Relaxed structures: P4/nmm SrHCl(001) on P63/mmc MoSe2(0001)

3 cells of SrHCl(001) on 5 of MoSe2(0001), with [110] along [1-100]; the film is strained by −0.8% and −4.5% in the plane and +3.2% along its normal. The learned potential PET-MAD placed the film on the substrate, for up to three pairs of terminations. DFT then relaxed up to 6 Å on each side of the interface, with the rest of the substrate held and the rest of the film rigid, and the same atoms of each slab alone.

The interface (18 Cl, 18 H, 20 Mo, 40 Se and 18 Sr atoms), relaxed in r2SCAN+rVV10:
114
Lattice="0 5.733 0 -8.2749 -2.8665 0 0 0 60.48" pbc="T T F"
Se -6.615 -1.911 7.406
Se -8.27 0.955 7.406
Se -4.96 0.955 7.406
Se -1.65 0.955 7.406
Se -3.305 3.822 7.406
Mo -8.272 -0.956 9.06
Mo -4.962 -0.956 9.06
Mo -6.617 1.91 9.06
Mo -3.307 1.91 9.06
Mo -1.652 4.777 9.06
Se -6.617 -1.912 10.709
Se -8.273 0.954 10.709
Se -4.963 0.954 10.709
Se -1.653 0.954 10.709
Se -3.308 3.821 10.709
Se -4.965 -0.956 13.994
Se -6.62 1.911 13.994
Se -3.31 1.911 13.994
Se 0 1.911 13.994
Se -1.655 4.777 13.994
Mo -6.62 -1.911 15.653
Mo -4.965 0.956 15.653
Mo -1.655 0.956 15.653
Mo -3.31 3.822 15.653
Mo 0 3.822 15.653
Se -4.965 -0.956 17.313
Se -6.62 1.911 17.313
Se -3.31 1.911 17.313
Se 0 1.911 17.313
Se -1.655 4.777 17.313
Se -6.62 -1.911 20.557
Se -4.965 0.956 20.557
Se -1.655 0.956 20.557
Se -3.31 3.822 20.557
Se 0 3.822 20.557
Mo -4.965 -0.956 22.216
Mo -6.62 1.911 22.216
Mo -3.31 1.911 22.216
Mo 0 1.911 22.216
Mo -1.655 4.777 22.216
Se -6.62 -1.911 23.876
Se -4.965 0.956 23.876
Se -1.655 0.956 23.876
Se -3.31 3.822 23.876
Se 0 3.822 23.876
Se -4.965 -0.93 27.093
Se -6.624 1.937 27.091
Se -3.312 1.931 27.098
Se -0.008 1.936 27.093
Se -1.661 4.798 27.098
Mo -6.624 -1.88 28.743
Mo -4.97 0.981 28.749
Mo -0.004 3.847 28.749
Mo -1.658 0.975 28.754
Mo -3.316 3.841 28.754
Se -4.972 -0.928 30.403
Se -3.312 1.924 30.408
Se -0.002 1.939 30.403
Se -6.625 1.951 30.397
Se -1.661 4.79 30.408
Cl -6.611 0.553 33.614
Cl -1.096 0.59 33.614
Cl -3.852 3.457 33.614
Sr -6.611 -2.288 34.727
Sr -3.853 0.582 34.724
Sr -1.095 3.448 34.724
H -7.991 -0.853 36.166
H -5.232 -0.853 36.166
H -2.473 -0.85 36.164
H -7.99 2.014 36.162
H -5.232 2.014 36.162
H -2.474 2.017 36.164
Sr -6.611 0.581 37.594
Sr -1.095 0.582 37.594
Sr -3.853 3.449 37.594
Cl -6.611 -2.285 38.675
Cl -3.853 0.582 38.675
Cl -1.095 3.448 38.675
Cl -6.61 0.582 40.768
Cl -1.093 0.582 40.768
Cl -3.852 3.448 40.768
Sr -6.611 -2.285 41.856
Sr -3.853 0.581 41.856
Sr -1.095 3.448 41.856
H -7.992 -0.852 43.307
H -5.233 -0.852 43.305
H -2.475 -0.852 43.307
H -7.991 2.014 43.305
H -5.233 2.015 43.307
H -2.474 2.014 43.305
Sr -6.612 0.582 44.755
Sr -1.095 0.582 44.755
Sr -3.853 3.448 44.755
Cl -6.611 -2.285 45.841
Cl -3.853 0.582 45.841
Cl -1.095 3.448 45.841
Cl -6.61 0.582 47.935
Cl -1.093 0.582 47.935
Cl -3.852 3.448 47.935
Sr -6.614 -2.284 49.038
Sr -3.856 0.582 49.038
Sr -1.097 3.449 49.038
H -7.991 -0.853 50.479
H -5.236 -0.851 50.478
H -2.474 -0.853 50.479
H -7.995 2.016 50.478
H -5.233 2.014 50.479
H -2.478 2.016 50.478
Sr -6.611 0.582 51.917
Sr -1.094 0.582 51.917
Sr -3.852 3.449 51.917
Cl -6.61 -2.282 53.095
Cl -3.852 0.585 53.095
Cl -1.094 3.451 53.095

The strained slab of P4/nmm SrHCl(001) alone (18 Cl, 18 H and 18 Sr atoms), relaxed in r2SCAN+rVV10:
54
Lattice="0 5.733 0 -8.2749 -2.8665 0 0 0 33.6" pbc="T T F"
Cl -6.61 0.592 7.009
Cl -1.093 0.592 7.009
Cl -3.851 3.458 7.009
Sr -6.61 -2.275 8.185
Sr -3.852 0.592 8.185
Sr -1.094 3.458 8.185
H -7.992 -0.844 9.626
H -5.233 -0.845 9.625
H -2.476 -0.844 9.626
H -7.992 2.021 9.625
H -5.234 2.023 9.626
H -2.475 2.021 9.625
Sr -6.61 0.589 11.067
Sr -1.094 0.589 11.067
Sr -3.852 3.456 11.067
Cl -6.61 -2.279 12.171
Cl -3.852 0.588 12.171
Cl -1.094 3.454 12.171
Cl -6.609 0.588 14.264
Cl -1.093 0.588 14.264
Cl -3.851 3.454 14.264
Sr -6.61 -2.279 15.352
Sr -3.852 0.587 15.352
Sr -1.094 3.454 15.352
H -7.991 -0.846 16.803
H -5.232 -0.846 16.801
H -2.474 -0.846 16.803
H -7.99 2.02 16.801
H -5.233 2.021 16.803
H -2.474 2.02 16.801
Sr -6.611 0.588 18.251
Sr -1.094 0.588 18.251
Sr -3.853 3.454 18.251
Cl -6.61 -2.279 19.337
Cl -3.852 0.588 19.337
Cl -1.094 3.454 19.337
Cl -6.609 0.588 21.431
Cl -1.093 0.588 21.431
Cl -3.851 3.454 21.431
Sr -6.613 -2.278 22.534
Sr -3.855 0.588 22.534
Sr -1.097 3.455 22.534
H -7.99 -0.847 23.975
H -5.235 -0.845 23.974
H -2.474 -0.847 23.975
H -7.994 2.022 23.974
H -5.232 2.02 23.975
H -2.477 2.022 23.974
Sr -6.61 0.588 25.413
Sr -1.093 0.588 25.413
Sr -3.852 3.455 25.413
Cl -6.609 -2.276 26.591
Cl -3.851 0.591 26.591
Cl -1.093 3.457 26.591
